Relaxed structures from a DFT study of these cases:
- HfCl4 adsorbed on a full inhibitor layer of ethanethiol (bound by EtSH + OH* → C2H5S* + H2O; 3.3 per nm²) on amorphous HfO2 with 6.7 OH per nm²
- the reaction O-H* + HfCl4 → O-HfCl3* + HCl at a full inhibitor layer of ethanethiol (bound by EtSH + OH* → C2H5S* + H2O; 3.3 per nm²) on amorphous HfO2 with 6.7 OH per nm²
- the reaction [C2H5S]* + HfCl4 → Cl* + [C2H5S]HfCl3 at a full inhibitor layer of ethanethiol (bound by EtSH + OH* → C2H5S* + H2O; 3.3 per nm²) on amorphous HfO2 with 6.7 OH per nm²
- the reaction HfCl4 → HfCl3* + Cl* at a full inhibitor layer of ethanethiol (bound by EtSH + OH* → C2H5S* + H2O; 3.3 per nm²) on amorphous HfO2 with 6.7 OH per nm²
- HfCl4 adsorbed on a full inhibitor layer of ethanethiol (bound by EtSH + OH* → C2H5S* + H2O; 3.3 per nm²), less one molecule per cell, on amorphous HfO2 with 6.7 OH per nm²
- the reaction [C2H5S]* + HfCl4 → Cl* + [C2H5S]HfCl3 at a full inhibitor layer of ethanethiol (bound by EtSH + OH* → C2H5S* + H2O; 3.3 per nm²), less one molecule per cell, on amorphous HfO2 with 6.7 OH per nm²
- the reaction O-H* + HfCl4 → O-HfCl3* + HCl at a full inhibitor layer of ethanethiol (bound by EtSH + OH* → C2H5S* + H2O; 3.3 per nm²), less one molecule per cell, on amorphous HfO2 with 6.7 OH per nm²

They can include metastable forms and reference structures, such as a clean host or a free molecule. Learned potentials proposed many of the starting structures, and made any amorphous part.

A slab (C8Cl4H30Hf29O59S4), relaxed in r2SCAN+rVV10 with the first 49 atoms held:
134
Lattice="11.0452 0 0 -0.3012 10.8186 0 0 0 30" pbc="T T F"
H 3.936 6.808 6
O 4.147 7.473 6.655
H 0.503 1.544 7.021
H 2.618 3.776 7.005
O 1.034 0.885 7.479
O 1.971 3.436 7.627
H 6.892 8.544 7.691
O 1.544 9.102 7.87
O 9.528 8.735 8.066
Hf 3.057 7.979 8.209
H 4.377 10.627 8.22
O 2.018 6.307 8.3
O 4.565 9.685 8.312
O 6.901 8.257 8.61
Hf -0.088 9.996 8.559
O 10.165 4.413 8.75
Hf 2.333 1.742 8.914
O 4.261 1.958 8.916
Hf 1.026 4.792 8.981
H 6.879 6.044 8.958
O 9.872 0.572 9.287
O 6.962 5.309 9.578
O 7.571 2.533 9.751
Hf 8.725 8.243 9.782
O 1.72 0.124 9.932
Hf 5.617 9.168 10.042
O 1.548 3.061 10.13
Hf 8.717 4.309 10.109
O 3.958 7.954 10.117
Hf 5.618 2.347 10.356
O 9.403 6.454 10.389
O 10.53 9.066 10.431
O 5.564 0.263 10.567
Hf 8.797 1.012 10.78
O 7.66 9.826 10.836
O 0.983 5.385 10.872
O 5.046 4.194 10.951
O 6.887 7.56 10.973
O 9.74 2.813 11.216
Hf 6.206 5.764 11.69
O 1.466 8.172 11.661
Hf 0.733 10.249 11.7
Hf -0.152 6.857 11.828
Hf 0.517 3.438 11.92
O 7.726 4.499 11.956
O 4.279 2.079 12.061
O 6.846 1.814 12.203
Hf 3.387 7.977 12.179
O 5.192 9.052 12.168
O 9.981 0.192 12.253
O 1.016 1.501 12.36
O 4.192 6.156 12.368
O 10.273 5.044 12.613
O 2.806 10.186 12.598
Hf 5.138 0.315 12.688
Hf 7.377 8.702 12.742
Hf 4.042 3.963 12.805
O 9.405 8.127 12.809
O 2.05 4.107 13.157
O 6.823 6.86 13.404
O 6.676 10.439 13.518
Hf 7.404 3.173 13.577
O 5.794 4.374 13.61
O 0.437 9.913 13.724
O 0.396 6.849 13.919
Hf 10.784 1.077 13.992
O -0.035 3.153 14.214
O 8.851 1.783 14.287
O 3.017 8.069 14.275
O 3.815 2.776 14.543
Hf 10.253 5.124 14.598
O 4.431 0.13 14.657
Hf 10.13 8.605 14.754
Hf 2.222 10.091 14.771
O 6.463 1.86 14.945
O 8.255 4.717 14.863
H 4.798 7.02 14.931
O 7.872 8.695 14.933
Hf 7.894 0.223 15.148
O 1.568 1.223 15.093
Hf 1.928 3.347 15.083
O 3.27 5.261 15.254
Hf 7.469 6.63 15.297
O 9.583 10.521 15.336
Hf 1.852 6.826 15.408
O 9.495 6.824 15.588
O 5.342 6.771 15.698
O 0.815 5.015 15.81
O 0.941 8.617 15.827
Hf 4.714 1.702 15.963
H 6.577 3.598 16.629
O 5.624 3.54 16.761
O 3.165 3.162 16.909
Hf 4.456 5.224 16.854
S 3.132 10.563 17.232
H 0.405 0.366 17.307
S 6.819 0.586 17.405
O 2.815 6.701 17.395
H 2.65 3.088 17.732
S 6.815 6.213 17.759
H 3.062 7.564 17.781
H 6.048 9.077 17.829
H 0.349 9.637 18.125
H 8.828 4.994 18.223
H 8.535 9.335 18.196
C 0.467 10.714 18.221
C 6.45 9.888 18.436
C 2.207 0.267 18.502
H 2.304 1.345 18.61
H 7.381 4.056 18.647
Cl -0.17 7.063 18.612
C 7.854 5.038 18.714
Cl 0.891 3.821 18.815
C 7.821 9.559 18.993
H 0.149 0.239 19.054
H 5.725 10.094 19.223
H 4.792 2.642 19.251
H 2.252 10.626 19.427
S 4.114 4.93 19.457
Hf 1.741 6.015 19.55
H 7.758 8.679 19.635
H 8.218 10.392 19.575
H 3.137 2.773 19.891
C 4.151 3.165 19.964
Cl 2.947 8.043 20.062
C 7.993 5.475 20.159
H 8.5 6.437 20.226
H 7.016 5.557 20.638
H 8.594 4.744 20.705
C 4.676 3.034 21.381
H 5.691 3.424 21.465
H 4.686 1.981 21.67
Cl 1.169 5.601 21.762
H 4.041 3.575 22.082

A slab (C8Cl4H30Hf29O59S4), relaxed in r2SCAN+rVV10 with the first 49 atoms held:
134
Lattice="11.0452 0 0 -0.3012 10.8186 0 0 0 30" pbc="T T F"
H 3.936 6.808 6
O 4.147 7.473 6.655
H 0.503 1.544 7.021
H 2.618 3.776 7.005
O 1.034 0.885 7.479
O 1.971 3.436 7.627
H 6.892 8.544 7.691
O 1.544 9.102 7.87
O 9.528 8.735 8.066
Hf 3.057 7.979 8.209
H 4.377 10.627 8.22
O 2.018 6.307 8.3
O 4.565 9.685 8.312
O 6.901 8.257 8.61
Hf -0.088 9.996 8.559
O 10.165 4.413 8.75
Hf 2.333 1.742 8.914
O 4.261 1.958 8.916
Hf 1.026 4.792 8.981
H 6.879 6.044 8.958
O 9.872 0.572 9.287
O 6.962 5.309 9.578
O 7.571 2.533 9.751
Hf 8.725 8.243 9.782
O 1.72 0.124 9.932
Hf 5.617 9.168 10.042
O 1.548 3.061 10.13
Hf 8.717 4.309 10.109
O 3.958 7.954 10.117
Hf 5.618 2.347 10.356
O 9.403 6.454 10.389
O 10.53 9.066 10.431
O 5.564 0.263 10.567
Hf 8.797 1.012 10.78
O 7.66 9.826 10.836
O 0.983 5.385 10.872
O 5.046 4.194 10.951
O 6.887 7.56 10.973
O 9.74 2.813 11.216
Hf 6.206 5.764 11.69
O 1.466 8.172 11.661
Hf 0.733 10.249 11.7
Hf -0.152 6.857 11.828
Hf 0.517 3.438 11.92
O 7.726 4.499 11.956
O 4.279 2.079 12.061
O 6.846 1.814 12.203
Hf 3.387 7.977 12.179
O 5.192 9.052 12.168
O 9.963 0.19 12.262
O 1.005 1.499 12.358
O 4.176 6.152 12.358
O 10.279 5.032 12.598
O 2.796 10.179 12.595
Hf 5.144 0.324 12.693
Hf 7.378 8.717 12.74
Hf 4.014 3.963 12.793
O 9.392 8.117 12.802
O 2.032 4.155 13.195
O 6.826 6.868 13.414
Hf 7.357 3.182 13.601
O 5.763 4.402 13.598
O 6.666 10.442 13.552
O 0.416 9.888 13.711
O 0.382 6.847 13.907
Hf 10.767 1.066 13.988
O -0.04 3.136 14.245
O 8.826 1.796 14.297
O 3.045 8.053 14.274
O 3.773 2.794 14.535
O 4.406 0.157 14.638
Hf 10.274 5.122 14.576
Hf 10.127 8.606 14.749
Hf 2.221 10.083 14.749
O 8.268 4.757 14.773
O 7.892 8.687 14.927
O 6.404 1.9 14.964
O 1.559 1.154 15.05
Hf 1.914 3.301 15.143
Hf 7.882 0.266 15.173
H 4.927 7.474 15.215
Hf 7.498 6.649 15.275
O 9.566 10.531 15.349
Hf 1.874 6.82 15.398
O 3.318 5.234 15.503
O 9.511 6.818 15.61
O 0.818 5.013 15.83
O 0.908 8.59 15.829
O 5.504 7.049 15.878
Hf 4.615 1.719 15.99
O 5.256 3.646 16.828
H 8.493 3.929 16.818
O 2.801 2.638 16.929
Hf 4.493 5.604 17.002
H 6.138 3.53 17.2
O 2.874 7 17.22
S 3.179 10.416 17.198
S 6.85 0.881 17.401
H 1.279 0.427 17.672
H 2.942 7.829 17.715
H 2.958 3.135 17.751
S 7.229 5.705 17.846
H 7.733 8.98 17.841
C 8.367 4.251 17.851
H 10.161 5.461 18.004
C 2.066 0.002 18.296
H 7.874 3.452 18.402
H 0.906 8.839 18.376
H 8.865 10.205 18.447
H 10.363 3.762 18.463
C 9.684 4.619 18.51
C 7.937 9.67 18.665
C 6.782 10.632 18.86
H 2.415 0.781 18.974
H 1.632 5.748 19.019
Cl 5.107 7.637 19.049
H 5.842 10.111 19.03
C 1.286 9.6 19.061
S 3.727 4.618 19.278
H 9.534 4.882 19.558
H 8.085 9.068 19.563
H 7.261 0.489 19.697
H 2.093 9.17 19.66
H 0.477 9.877 19.742
C 2.28 5.59 19.88
H 2.646 6.559 20.219
Hf 5.982 5.763 20.397
Cl 6.677 3.513 20.613
H 1.196 3.874 20.63
C 1.567 4.837 20.986
Cl 7.936 6.813 21.177
H 0.713 5.423 21.333
H 2.228 4.659 21.834
Cl 4.704 6.118 22.31

A slab (C8Cl4H30Hf29O59S4), relaxed in r2SCAN+rVV10 with the first 49 atoms held:
134
Lattice="11.0452 0 0 -0.3012 10.8186 0 0 0 30" pbc="T T F"
H 3.936 6.808 6
O 4.147 7.473 6.655
H 0.503 1.544 7.021
H 2.618 3.776 7.005
O 1.034 0.885 7.479
O 1.971 3.436 7.627
H 6.892 8.544 7.691
O 1.544 9.102 7.87
O 9.528 8.735 8.066
Hf 3.057 7.979 8.209
H 4.377 10.627 8.22
O 2.018 6.307 8.3
O 4.565 9.685 8.312
O 6.901 8.257 8.61
Hf -0.088 9.996 8.559
O 10.165 4.413 8.75
Hf 2.333 1.742 8.914
O 4.261 1.958 8.916
Hf 1.026 4.792 8.981
H 6.879 6.044 8.958
O 9.872 0.572 9.287
O 6.962 5.309 9.578
O 7.571 2.533 9.751
Hf 8.725 8.243 9.782
O 1.72 0.124 9.932
Hf 5.617 9.168 10.042
O 1.548 3.061 10.13
Hf 8.717 4.309 10.109
O 3.958 7.954 10.117
Hf 5.618 2.347 10.356
O 9.403 6.454 10.389
O 10.53 9.066 10.431
O 5.564 0.263 10.567
Hf 8.797 1.012 10.78
O 7.66 9.826 10.836
O 0.983 5.385 10.872
O 5.046 4.194 10.951
O 6.887 7.56 10.973
O 9.74 2.813 11.216
Hf 6.206 5.764 11.69
O 1.466 8.172 11.661
Hf 0.733 10.249 11.7
Hf -0.152 6.857 11.828
Hf 0.517 3.438 11.92
O 7.726 4.499 11.956
O 4.279 2.079 12.061
O 6.846 1.814 12.203
Hf 3.387 7.977 12.179
O 5.192 9.052 12.168
O 9.977 0.193 12.255
O 1.011 1.501 12.355
O 4.191 6.155 12.368
O 10.275 5.045 12.613
O 2.807 10.183 12.597
Hf 5.14 0.315 12.688
Hf 7.377 8.702 12.742
Hf 4.043 3.962 12.803
O 9.402 8.122 12.809
O 2.051 4.109 13.158
O 6.819 6.862 13.404
O 6.676 10.439 13.522
Hf 7.404 3.173 13.579
O 5.794 4.375 13.608
O 0.432 9.911 13.721
O 0.394 6.852 13.923
Hf 10.784 1.076 13.992
O -0.034 3.154 14.219
O 8.85 1.783 14.292
O 3.01 8.061 14.274
O 3.818 2.787 14.55
Hf 10.252 5.127 14.598
O 4.427 0.139 14.655
Hf 10.128 8.603 14.756
Hf 2.22 10.09 14.764
O 6.461 1.862 14.949
O 8.256 4.722 14.86
H 4.801 6.99 14.92
O 7.873 8.694 14.933
O 1.579 1.222 15.068
Hf 1.928 3.352 15.083
Hf 7.893 0.222 15.152
O 3.261 5.257 15.278
Hf 7.471 6.634 15.298
O 9.583 10.521 15.34
Hf 1.851 6.831 15.419
O 9.499 6.824 15.602
O 5.344 6.754 15.692
O 0.811 5.021 15.812
O 0.932 8.622 15.833
Hf 4.71 1.703 15.966
H 6.572 3.587 16.656
O 5.617 3.538 16.769
O 3.14 3.143 16.919
Hf 4.459 5.225 16.867
S 3.136 10.527 17.204
S 6.804 0.585 17.408
O 2.858 6.75 17.399
H 0.053 10.625 17.403
H 0.885 1.477 17.605
H 3.168 7.625 17.706
H 2.656 3.041 17.754
S 6.825 6.237 17.757
H 5.952 9.104 17.876
C 0.833 0.502 18.091
H 8.895 5.097 18.155
H 8.438 9.26 18.28
C 6.378 9.912 18.47
C 1.887 10.811 18.525
H 7.501 4.107 18.638
C 7.938 5.108 18.682
Cl 0.876 4.147 18.848
Cl 0.089 7.518 18.862
H 0.197 0.603 18.974
H 1.786 9.844 19.015
C 7.723 9.54 19.058
H 2.667 0.663 19.241
H 4.649 2.543 19.217
H 5.651 10.163 19.243
S 4.182 4.88 19.471
Hf 1.926 6.209 19.623
H 8.148 10.367 19.629
H 7.604 8.682 19.721
H 2.97 2.815 19.756
C 4.012 3.104 19.906
Cl 3.442 8.048 20.039
C 8.118 5.56 20.119
H 8.603 6.534 20.159
H 8.758 4.848 20.646
H 7.158 5.619 20.633
C 4.425 2.876 21.348
H 5.465 3.162 21.509
H 4.316 1.818 21.598
Cl 1.41 5.838 21.858
H 3.8 3.456 22.027

A slab (C8H30Hf28O59S4), relaxed in r2SCAN+rVV10 with the first 49 atoms held:
129
Lattice="11.0452 0 0 -0.3012 10.8186 0 0 0 30" pbc="T T F"
H 3.936 6.808 6
O 4.147 7.473 6.655
H 0.503 1.544 7.021
H 2.618 3.776 7.005
O 1.034 0.885 7.479
O 1.971 3.436 7.627
H 6.892 8.544 7.691
O 1.544 9.102 7.87
O 9.528 8.735 8.066
Hf 3.057 7.979 8.209
H 4.377 10.627 8.22
O 2.018 6.307 8.3
O 4.565 9.685 8.312
O 6.901 8.257 8.61
Hf -0.088 9.996 8.559
O 10.165 4.413 8.75
Hf 2.333 1.742 8.914
O 4.261 1.958 8.916
Hf 1.026 4.792 8.981
H 6.879 6.044 8.958
O 9.872 0.572 9.287
O 6.962 5.309 9.578
O 7.571 2.533 9.751
Hf 8.725 8.243 9.782
O 1.72 0.124 9.932
Hf 5.617 9.168 10.042
O 1.548 3.061 10.13
Hf 8.717 4.309 10.109
O 3.958 7.954 10.117
Hf 5.618 2.347 10.356
O 9.403 6.454 10.389
O 10.53 9.066 10.431
O 5.564 0.263 10.567
Hf 8.797 1.012 10.78
O 7.66 9.826 10.836
O 0.983 5.385 10.872
O 5.046 4.194 10.951
O 6.887 7.56 10.973
O 9.74 2.813 11.216
Hf 6.206 5.764 11.69
O 1.466 8.172 11.661
Hf 0.733 10.249 11.7
Hf -0.152 6.857 11.828
Hf 0.517 3.438 11.92
O 7.726 4.499 11.956
O 4.279 2.079 12.061
O 6.846 1.814 12.203
Hf 3.387 7.977 12.179
O 5.192 9.052 12.168
O 9.97 0.187 12.259
O 1.007 1.501 12.359
O 4.176 6.152 12.36
O 10.281 5.031 12.613
O 2.801 10.186 12.592
Hf 5.134 0.317 12.681
Hf 7.376 8.715 12.737
Hf 4.022 3.962 12.799
O 9.396 8.115 12.798
O 2.038 4.135 13.187
O 6.821 6.871 13.397
O 6.66 10.448 13.542
Hf 7.378 3.186 13.598
O 5.774 4.396 13.609
O 0.425 9.891 13.711
O 0.397 6.846 13.909
Hf 10.778 1.07 13.991
O 8.84 1.795 14.276
O -0.025 3.139 14.268
O 3.037 8.066 14.265
O 3.795 2.778 14.53
O 4.42 0.162 14.641
Hf 10.28 5.122 14.597
Hf 10.13 8.609 14.743
Hf 2.227 10.091 14.741
O 8.277 4.737 14.828
O 7.897 8.703 14.916
O 6.46 1.933 15.038
O 1.575 1.155 15.052
Hf 1.934 3.313 15.145
Hf 7.882 0.26 15.154
H 4.879 7.502 15.157
Hf 7.501 6.655 15.269
O 9.575 10.535 15.349
O 3.289 5.211 15.443
Hf 1.882 6.834 15.411
O 9.517 6.828 15.605
O 5.465 7.071 15.806
O 0.908 8.596 15.835
O 0.819 5.026 15.861
Hf 4.629 1.711 15.997
O 5.344 3.612 16.849
H 6.307 3.603 16.79
O 2.864 2.65 16.92
Hf 4.503 5.547 16.932
O 3.041 7.121 17.149
S 3.124 10.412 17.22
S 6.772 0.555 17.413
H 8.129 3.925 17.449
H 1.182 0.386 17.522
H 3.155 8.034 17.471
H 2.994 3.21 17.726
S 7.024 6.058 17.756
H 6.027 9.038 17.801
H 8.515 9.312 18.135
C 1.943 0.025 18.214
C 8.07 4.642 18.274
H 9.074 5.051 18.404
H 0.863 8.836 18.373
C 6.433 9.841 18.419
H 1.396 5.663 18.504
H 2.235 0.858 18.853
C 7.812 9.5 18.951
C 1.149 9.662 19.027
S 3.538 4.728 19.116
H 5.724 10.028 19.225
H 6.557 3.591 19.409
C 1.922 5.534 19.449
C 7.562 3.991 19.545
H 7.762 8.597 19.561
H 0.273 9.954 19.613
H 8.209 10.316 19.556
H 1.916 9.311 19.72
H 8.222 3.166 19.824
H 2.119 6.525 19.86
H 0.891 3.71 19.98
C 1.099 4.693 20.408
H 7.533 4.709 20.365
H 0.145 5.185 20.616
H 1.622 4.543 21.353

A slab (C8H30Hf28O59S4), relaxed in r2SCAN+rVV10 with the first 49 atoms held:
129
Lattice="11.0452 0 0 -0.3012 10.8186 0 0 0 30" pbc="T T F"
H 3.936 6.808 6
O 4.147 7.473 6.655
H 0.503 1.544 7.021
H 2.618 3.776 7.005
O 1.034 0.885 7.479
O 1.971 3.436 7.627
H 6.892 8.544 7.691
O 1.544 9.102 7.87
O 9.528 8.735 8.066
Hf 3.057 7.979 8.209
H 4.377 10.627 8.22
O 2.018 6.307 8.3
O 4.565 9.685 8.312
O 6.901 8.257 8.61
Hf -0.088 9.996 8.559
O 10.165 4.413 8.75
Hf 2.333 1.742 8.914
O 4.261 1.958 8.916
Hf 1.026 4.792 8.981
H 6.879 6.044 8.958
O 9.872 0.572 9.287
O 6.962 5.309 9.578
O 7.571 2.533 9.751
Hf 8.725 8.243 9.782
O 1.72 0.124 9.932
Hf 5.617 9.168 10.042
O 1.548 3.061 10.13
Hf 8.717 4.309 10.109
O 3.958 7.954 10.117
Hf 5.618 2.347 10.356
O 9.403 6.454 10.389
O 10.53 9.066 10.431
O 5.564 0.263 10.567
Hf 8.797 1.012 10.78
O 7.66 9.826 10.836
O 0.983 5.385 10.872
O 5.046 4.194 10.951
O 6.887 7.56 10.973
O 9.74 2.813 11.216
Hf 6.206 5.764 11.69
O 1.466 8.172 11.661
Hf 0.733 10.249 11.7
Hf -0.152 6.857 11.828
Hf 0.517 3.438 11.92
O 7.726 4.499 11.956
O 4.279 2.079 12.061
O 6.846 1.814 12.203
Hf 3.387 7.977 12.179
O 5.192 9.052 12.168
O 9.971 0.189 12.258
O 1.007 1.501 12.359
O 4.178 6.153 12.359
O 10.282 5.032 12.61
O 2.804 10.185 12.593
Hf 5.13 0.314 12.683
Hf 7.378 8.714 12.739
Hf 4.023 3.961 12.799
O 9.398 8.117 12.797
O 2.039 4.135 13.184
O 6.828 6.869 13.396
O 6.658 10.447 13.545
Hf 7.376 3.187 13.595
O 5.773 4.396 13.608
O 0.426 9.893 13.711
O 0.395 6.848 13.91
Hf 10.779 1.072 13.993
O 8.84 1.798 14.281
O -0.025 3.141 14.264
O 3.037 8.062 14.264
O 3.795 2.78 14.537
O 4.419 0.166 14.645
Hf 10.277 5.124 14.593
Hf 10.13 8.606 14.742
Hf 2.224 10.092 14.747
O 8.272 4.747 14.802
O 7.898 8.697 14.915
O 6.46 1.934 15.039
O 1.574 1.157 15.055
Hf 1.934 3.323 15.146
H 4.877 7.448 15.095
Hf 7.883 0.261 15.155
Hf 7.501 6.647 15.27
O 9.574 10.534 15.348
O 3.283 5.215 15.437
Hf 1.884 6.831 15.411
O 9.518 6.827 15.609
O 5.457 7.048 15.769
O 0.911 8.6 15.833
O 0.817 5.028 15.853
Hf 4.636 1.718 15.999
H 6.314 3.622 16.831
O 2.863 2.671 16.927
O 5.349 3.622 16.852
Hf 4.501 5.554 16.94
H 8.557 3.588 17.108
O 3.029 7.11 17.169
S 3.123 10.414 17.224
S 6.776 0.568 17.418
H 1.186 0.403 17.539
H 3.149 8.032 17.469
H 2.954 3.21 17.745
H 9.685 4.841 17.662
S 6.947 6.154 17.783
H 6.04 9.048 17.81
C 8.922 4.128 17.985
C 1.945 0.021 18.224
H 8.521 9.334 18.162
H 0.838 8.839 18.348
H 0.935 5.617 18.374
C 6.435 9.856 18.428
H 9.398 3.401 18.648
C 7.801 4.83 18.727
H 2.244 0.839 18.881
H 7.024 4.131 19.042
C 7.811 9.526 18.972
C 1.138 9.648 19.016
S 3.697 4.717 19.173
H 5.718 10.043 19.228
C 1.033 5.511 19.456
H 8.183 5.323 19.622
H 2.707 6.861 19.648
H 7.76 8.625 19.588
H 0.269 9.94 19.613
H 8.201 10.347 19.576
H 0.769 4.483 19.714
H 1.904 9.273 19.699
C 2.444 5.836 19.907
H 0.313 6.182 19.936
H 2.544 5.725 20.988

A slab (C8H30Hf28O59S4), relaxed in r2SCAN+rVV10 with the first 49 atoms held:
129
Lattice="11.0452 0 0 -0.3012 10.8186 0 0 0 30" pbc="T T F"
H 3.936 6.808 6
O 4.147 7.473 6.655
H 0.503 1.544 7.021
H 2.618 3.776 7.005
O 1.034 0.885 7.479
O 1.971 3.436 7.627
H 6.892 8.544 7.691
O 1.544 9.102 7.87
O 9.528 8.735 8.066
Hf 3.057 7.979 8.209
H 4.377 10.627 8.22
O 2.018 6.307 8.3
O 4.565 9.685 8.312
O 6.901 8.257 8.61
Hf -0.088 9.996 8.559
O 10.165 4.413 8.75
Hf 2.333 1.742 8.914
O 4.261 1.958 8.916
Hf 1.026 4.792 8.981
H 6.879 6.044 8.958
O 9.872 0.572 9.287
O 6.962 5.309 9.578
O 7.571 2.533 9.751
Hf 8.725 8.243 9.782
O 1.72 0.124 9.932
Hf 5.617 9.168 10.042
O 1.548 3.061 10.13
Hf 8.717 4.309 10.109
O 3.958 7.954 10.117
Hf 5.618 2.347 10.356
O 9.403 6.454 10.389
O 10.53 9.066 10.431
O 5.564 0.263 10.567
Hf 8.797 1.012 10.78
O 7.66 9.826 10.836
O 0.983 5.385 10.872
O 5.046 4.194 10.951
O 6.887 7.56 10.973
O 9.74 2.813 11.216
Hf 6.206 5.764 11.69
O 1.466 8.172 11.661
Hf 0.733 10.249 11.7
Hf -0.152 6.857 11.828
Hf 0.517 3.438 11.92
O 7.726 4.499 11.956
O 4.279 2.079 12.061
O 6.846 1.814 12.203
Hf 3.387 7.977 12.179
O 5.192 9.052 12.168
O 9.969 0.188 12.26
O 1.007 1.5 12.359
O 4.178 6.151 12.359
O 10.278 5.031 12.607
O 2.802 10.185 12.593
Hf 5.129 0.316 12.682
Hf 7.376 8.716 12.736
Hf 4.023 3.962 12.8
O 9.395 8.117 12.798
O 2.039 4.135 13.184
O 6.819 6.872 13.398
O 6.658 10.448 13.542
Hf 7.379 3.184 13.596
O 5.774 4.393 13.611
O 0.426 9.894 13.712
O 0.393 6.846 13.907
Hf 10.778 1.071 13.992
O 8.839 1.795 14.281
O -0.028 3.139 14.255
O 3.039 8.064 14.268
O 3.789 2.771 14.53
O 4.419 0.155 14.645
Hf 10.277 5.123 14.589
Hf 10.132 8.609 14.741
Hf 2.224 10.085 14.749
O 8.275 4.738 14.826
O 7.895 8.704 14.917
O 6.457 1.926 15.034
O 1.572 1.16 15.061
Hf 1.93 3.317 15.14
Hf 7.88 0.259 15.154
H 4.876 7.509 15.176
Hf 7.501 6.66 15.268
O 9.574 10.534 15.349
O 3.297 5.213 15.423
Hf 1.883 6.823 15.41
O 9.517 6.829 15.601
O 0.817 5.021 15.846
O 5.467 7.079 15.821
O 0.911 8.594 15.831
Hf 4.628 1.71 15.993
H 6.325 3.597 16.738
O 5.364 3.607 16.818
O 2.873 2.691 16.935
Hf 4.521 5.533 16.921
O 3.003 7.058 17.168
S 3.117 10.429 17.225
H 8.307 4.023 17.33
S 6.766 0.549 17.418
H 1.198 0.463 17.544
H 3.078 7.923 17.6
H 2.952 3.285 17.715
S 7.038 6.033 17.749
H 6.032 9.023 17.76
H 9.962 5.758 18.099
C 1.943 0.05 18.225
C 8.119 4.628 18.222
H 8.513 9.318 18.156
H 0.777 8.894 18.301
C 6.418 9.819 18.399
C 9.426 5.13 18.812
H 2.256 0.849 18.899
H 7.565 4.017 18.937
C 7.787 9.48 18.957
C 1.107 9.672 18.989
H 10.069 4.286 19.074
H 5.263 3.222 19.219
S 3.543 4.932 19.155
H 5.688 9.986 19.192
H 7.732 8.562 19.545
H 0.253 9.973 19.602
H 8.161 10.285 19.592
H 9.244 5.716 19.714
H 1.865 9.251 19.653
C 4.668 3.735 19.977
H 4.03 2.99 20.457
H 6.166 5.191 20.538
C 5.555 4.416 21.005
H 6.217 3.688 21.481
H 4.954 4.892 21.781

A slab (C8H30Hf28O59S4), relaxed in r2SCAN+rVV10 with the first 49 atoms held:
129
Lattice="11.0452 0 0 -0.3012 10.8186 0 0 0 30" pbc="T T F"
H 3.936 6.808 6
O 4.147 7.473 6.655
H 0.503 1.544 7.021
H 2.618 3.776 7.005
O 1.034 0.885 7.479
O 1.971 3.436 7.627
H 6.892 8.544 7.691
O 1.544 9.102 7.87
O 9.528 8.735 8.066
Hf 3.057 7.979 8.209
H 4.377 10.627 8.22
O 2.018 6.307 8.3
O 4.565 9.685 8.312
O 6.901 8.257 8.61
Hf -0.088 9.996 8.559
O 10.165 4.413 8.75
Hf 2.333 1.742 8.914
O 4.261 1.958 8.916
Hf 1.026 4.792 8.981
H 6.879 6.044 8.958
O 9.872 0.572 9.287
O 6.962 5.309 9.578
O 7.571 2.533 9.751
Hf 8.725 8.243 9.782
O 1.72 0.124 9.932
Hf 5.617 9.168 10.042
O 1.548 3.061 10.13
Hf 8.717 4.309 10.109
O 3.958 7.954 10.117
Hf 5.618 2.347 10.356
O 9.403 6.454 10.389
O 10.53 9.066 10.431
O 5.564 0.263 10.567
Hf 8.797 1.012 10.78
O 7.66 9.826 10.836
O 0.983 5.385 10.872
O 5.046 4.194 10.951
O 6.887 7.56 10.973
O 9.74 2.813 11.216
Hf 6.206 5.764 11.69
O 1.466 8.172 11.661
Hf 0.733 10.249 11.7
Hf -0.152 6.857 11.828
Hf 0.517 3.438 11.92
O 7.726 4.499 11.956
O 4.279 2.079 12.061
O 6.846 1.814 12.203
Hf 3.387 7.977 12.179
O 5.192 9.052 12.168
O 9.967 0.189 12.261
O 1.006 1.499 12.357
O 4.178 6.151 12.358
O 10.279 5.031 12.606
O 2.802 10.184 12.589
Hf 5.131 0.316 12.681
Hf 7.377 8.716 12.737
Hf 4.023 3.963 12.8
O 9.395 8.116 12.799
O 2.04 4.135 13.183
O 6.819 6.871 13.398
O 6.659 10.448 13.543
Hf 7.377 3.184 13.598
O 5.774 4.394 13.612
O 0.425 9.893 13.712
O 0.395 6.846 13.906
Hf 10.777 1.071 13.992
O 8.838 1.796 14.284
O -0.028 3.14 14.254
O 3.036 8.065 14.267
O 3.79 2.774 14.533
O 4.419 0.158 14.641
Hf 10.277 5.124 14.587
Hf 10.133 8.61 14.744
Hf 2.226 10.085 14.745
O 8.276 4.738 14.821
O 7.895 8.703 14.918
O 6.456 1.927 15.04
O 1.574 1.162 15.056
Hf 1.93 3.32 15.139
Hf 7.88 0.258 15.156
H 4.881 7.519 15.187
Hf 7.502 6.658 15.268
O 9.574 10.535 15.348
O 3.296 5.212 15.429
Hf 1.882 6.825 15.413
O 9.517 6.827 15.599
O 0.817 5.021 15.845
O 5.472 7.082 15.829
O 0.909 8.594 15.834
Hf 4.623 1.709 15.994
O 5.348 3.6 16.833
H 6.31 3.587 16.769
O 2.863 2.688 16.937
Hf 4.522 5.537 16.926
O 3.011 7.068 17.164
S 3.1 10.416 17.218
H 8.231 3.95 17.294
S 6.759 0.537 17.415
H 1.338 0.751 17.561
H 3.093 7.94 17.582
H 2.95 3.281 17.716
S 7.045 6.003 17.746
H 5.999 9.019 17.778
C 1.879 0.011 18.149
H 9.981 5.57 18.053
H 8.492 9.261 18.073
C 8.076 4.553 18.194
H 0.986 9.914 18.183
C 6.422 9.808 18.401
C 9.409 4.987 18.775
H 7.502 3.96 18.907
C 7.806 9.447 18.904
H 9.998 4.108 19.049
S 3.545 4.952 19.165
H 5.728 9.99 19.222
H 5.239 3.217 19.282
C 2.195 0.535 19.535
H 2.788 1.448 19.473
H 7.759 8.536 19.503
H 8.225 10.25 19.513
H 9.266 5.596 19.668
C 4.681 3.791 20.024
H 1.27 0.77 20.068
H 2.453 10.624 20.12
H 6.224 5.248 20.448
H 4.047 3.094 20.574
C 5.611 4.518 20.979
H 6.271 3.808 21.486
H 5.041 5.056 21.738
